Relaxed surfaces of Mg2SnSiN4 (I-42m)

Miller indices refer to the conventional cell with roughly a = 4.5 Å, c = 9.6 Å. A slab's termination, or an adsorbate's site, needn't be the most stable one. Unless it was free, the lattice is the bulk crystal's, which may come from another functional.

A (112) slab (16 Mg, 32 N, 8 Si and 8 Sn atoms), relaxed in r2SCAN with the first 24 atoms held:
64
Lattice="8.5648 0 0 0.9395 8.5132 0 0 0 24.9066" pbc="T T F"
Si 3.813 0.524 11.569
Mg 0.718 1.589 11.569
Sn 6.189 2.653 11.569
Mg 3.094 3.717 11.569
Si 8.565 4.781 11.569
Mg 5.47 5.845 11.569
Sn 2.376 6.909 11.569
Mg 7.847 7.973 11.569
N 2.696 1.771 12.131
N 7.448 6.028 12.131
N 5.451 0.795 12.169
N 8.116 3.182 12.169
N 1.639 5.051 12.169
N 4.304 7.438 12.169
N 4.927 4.061 12.453
N 1.115 8.318 12.453
Mg 5.719 0.787 14.216
Sn 2.625 1.851 14.216
Mg 8.095 2.915 14.216
Si 5.001 3.979 14.216
Mg 1.906 5.043 14.216
Sn 7.377 6.107 14.216
Mg 4.282 7.172 14.216
Si 1.188 8.236 14.216
N 2.604 6.655 7.981
Sn 1.122 3.519 8.484
Sn 5.884 7.784 8.484
Mg 1.986 0.116 8.886
Mg 9.171 6.552 8.886
Si 3.606 5.536 8.977
Mg 4.325 2.32 9.064
Mg 6.724 4.469 9.064
Si 7.484 1.206 9.249
N 3.138 3.92 9.311
N 5.263 5.825 9.311
N 0.558 1.531 9.366
N 6.344 2.479 9.36
N 7.922 8.126 9.366
N 2.514 6.755 9.607
N 3.761 0.547 9.78
N 8.548 4.835 9.78
N 7.698 0.967 14.719
N 3.89 5.22 14.672
N 1.886 0.006 14.779
N 4.567 2.388 14.783
N 6.629 4.235 14.783
N 9.291 6.639 14.779
N 1.363 3.249 14.991
N 6.126 7.514 14.991
Sn 7.918 0.722 16.806
Mg 4.268 2.218 16.837
Si 1.351 3.227 16.8
Mg 6.831 4.514 16.837
Si 6.149 7.525 16.8
Sn 3.7 5.431 16.853
Mg 2.292 0.098 17.156
N 4.254 0.341 17.186
N 8.699 4.322 17.186
Mg 9.156 6.246 17.156
N 2.967 3.596 17.334
N 5.605 5.958 17.334
N 0.99 1.636 17.415
N 2.42 6.86 17.388
N 7.77 7.708 17.415
